Relaxed crystal structures

ScAl6 (Cmmm), relaxed in r2SCAN:
{"group": "Cmmm", "cell": {"a": 4.046, "b": 28.758, "c": 4.014}, "sites": [["Sc", "4j", 0, 0.0709, 0.5], ["Al", "2a", 0, 0, 0], ["Al", "2c", 0.5, 0, 0.5], ["Al", "4i", 0, 0.5729, 0], ["Al", "4i", 0, 0.1456, 0], ["Al", "4j", 0, 0.6452, 0.5], ["Al", "4i", 0, 0.7153, 0], ["Al", "4j", 0, 0.2156, 0.5]]}

Sc2Al12H (Cmmm), no spin, relaxed in r2SCAN:
{"group": "Cmmm", "cell": {"a": 4.078, "b": 28.6, "c": 4.042}, "sites": [["Sc", "4j", 0, 0.0708, 0.5], ["Al", "2a", 0, 0, 0], ["Al", "2c", 0.5, 0, 0.5], ["Al", "4i", 0, 0.5731, 0], ["Al", "4i", 0, 0.1461, 0], ["Al", "4j", 0, 0.6458, 0.5], ["Al", "4i", 0, 0.7153, 0], ["Al", "4j", 0, 0.2155, 0.5], ["H", "2d", 0, 0, 0.5]]}

SrAl6 (Cmmm), relaxed in PBEsol:
{"group": "Cmmm", "cell": {"a": 4.422, "b": 14.972, "c": 4.304}, "sites": [["Sr", "2a", 0, 0, 0], ["Al", "4j", 0, 0.5883, 0.5], ["Al", "4i", 0, 0.6929, 0], ["Al", "4j", 0, 0.1885, 0.5]]}

CaAl6 (Cmmm), relaxed in r2SCAN:
{"group": "Cmmm", "cell": {"a": 4.273, "b": 15.31, "c": 4.195}, "sites": [["Ca", "2a", 0, 0, 0], ["Al", "4j", 0, 0.5843, 0.5], ["Al", "4i", 0, 0.6912, 0], ["Al", "4j", 0, 0.1869, 0.5]]}

LaAl6 (Cmmm), relaxed in PBEsol:
{"group": "Cmmm", "cell": {"a": 4.34, "b": 14.78, "c": 4.28}, "sites": [["La", "2a", 0, 0, 0], ["Al", "4j", 0, 0.5861, 0.5], ["Al", "4i", 0, 0.6905, 0], ["Al", "4j", 0, 0.1883, 0.5]]}

LaAl6 (P42/mnm), relaxed in r2SCAN:
{"group": "P4_2/mnm", "cell": {"a": 7.939, "c": 4.359}, "sites": [["La", "2a", 0, 0, 0], ["Al", "4f", 0.2861, 0.2861, 0], ["Al", "8i", 0.1524, 0.5922, 0]]}

La2Al12H (Amm2), no spin, relaxed in r2SCAN:
{"group": "Amm2", "cell": {"a": 4.338, "b": 11.364, "c": 11.287}, "sites": [["La", "2a", 0, 0, 0], ["La", "2b", 0.5, 0, 0.4998], ["Al", "2a", 0, 0, 0.2844], ["Al", "2a", 0, 0, 0.7148], ["Al", "4d", 0, 0.2156, 0.6202], ["Al", "4d", 0, 0.2323, 0.3613], ["Al", "4e", 0.5, 0.1251, 0.7787], ["Al", "4e", 0.5, 0.1314, 0.2211], ["Al", "4e", 0.5, 0.2138, 0.9981], ["H", "2a", 0, 0, 0.4351]]}

ZrAl6 (Cmmm), relaxed in PBEsol:
{"group": "Cmmm", "cell": {"a": 4.04, "b": 28.859, "c": 4.006}, "sites": [["Zr", "4j", 0, 0.0697, 0.5], ["Al", "2a", 0, 0, 0], ["Al", "2c", 0.5, 0, 0.5], ["Al", "4i", 0, 0.5734, 0], ["Al", "4i", 0, 0.1454, 0], ["Al", "4j", 0, 0.6448, 0.5], ["Al", "4i", 0, 0.7144, 0], ["Al", "4j", 0, 0.2158, 0.5]]}

CaAl6 (P42/mnm), relaxed in r2SCAN:
{"group": "P4_2/mnm", "cell": {"a": 7.949, "c": 4.282}, "sites": [["Ca", "2a", 0, 0, 0], ["Al", "4f", 0.2869, 0.2869, 0], ["Al", "8i", 0.1546, 0.5908, 0]]}

CaAl6 (P42/mnm), relaxed in PBEsol:
{"group": "P4_2/mnm", "cell": {"a": 7.923, "c": 4.291}, "sites": [["Ca", "2a", 0, 0, 0], ["Al", "4f", 0.2884, 0.2884, 0], ["Al", "8i", 0.1537, 0.5925, 0]]}

SrAl6 (P42/mnm), relaxed in PBEsol:
{"group": "P4_2/mnm", "cell": {"a": 8.056, "c": 4.319}, "sites": [["Sr", "2a", 0, 0, 0], ["Al", "4f", 0.2861, 0.2861, 0], ["Al", "8i", 0.1549, 0.5895, 0]]}

SrAl6 (P42/mnm), relaxed in r2SCAN:
{"group": "P4_2/mnm", "cell": {"a": 8.201, "c": 4.228}, "sites": [["Sr", "2a", 0, 0, 0], ["Al", "4f", 0.284, 0.284, 0], ["Al", "8i", 0.1574, 0.583, 0]]}

Sr2Al12H (Pm), no spin, relaxed in r2SCAN:
{"group": "Pm", "cell": {"a": 8.115, "b": 4.295, "c": 8.204, "beta": 90.06}, "sites": [["Sr", "1a", 0, 0, 0], ["Sr", "1b", 0.4975, 0.5, 0.4951], ["Al", "1a", 0.1471, 0, 0.589], ["Al", "1a", 0.2733, 0, 0.2825], ["Al", "1a", 0.4122, 0, 0.8394], ["Al", "1a", 0.589, 0, 0.1432], ["Al", "1a", 0.7152, 0, 0.7168], ["Al", "1a", 0.8447, 0, 0.4165], ["Al", "1b", 0.083, 0.5, 0.3552], ["Al", "1b", 0.2165, 0.5, 0.7826], ["Al", "1b", 0.3474, 0.5, 0.0803], ["Al", "1b", 0.6589, 0.5, 0.913], ["Al", "1b", 0.7832, 0.5, 0.2162], ["Al", "1b", 0.9119, 0.5, 0.6588], ["H", "1a", 0.4792, 0, 0.3477]]}
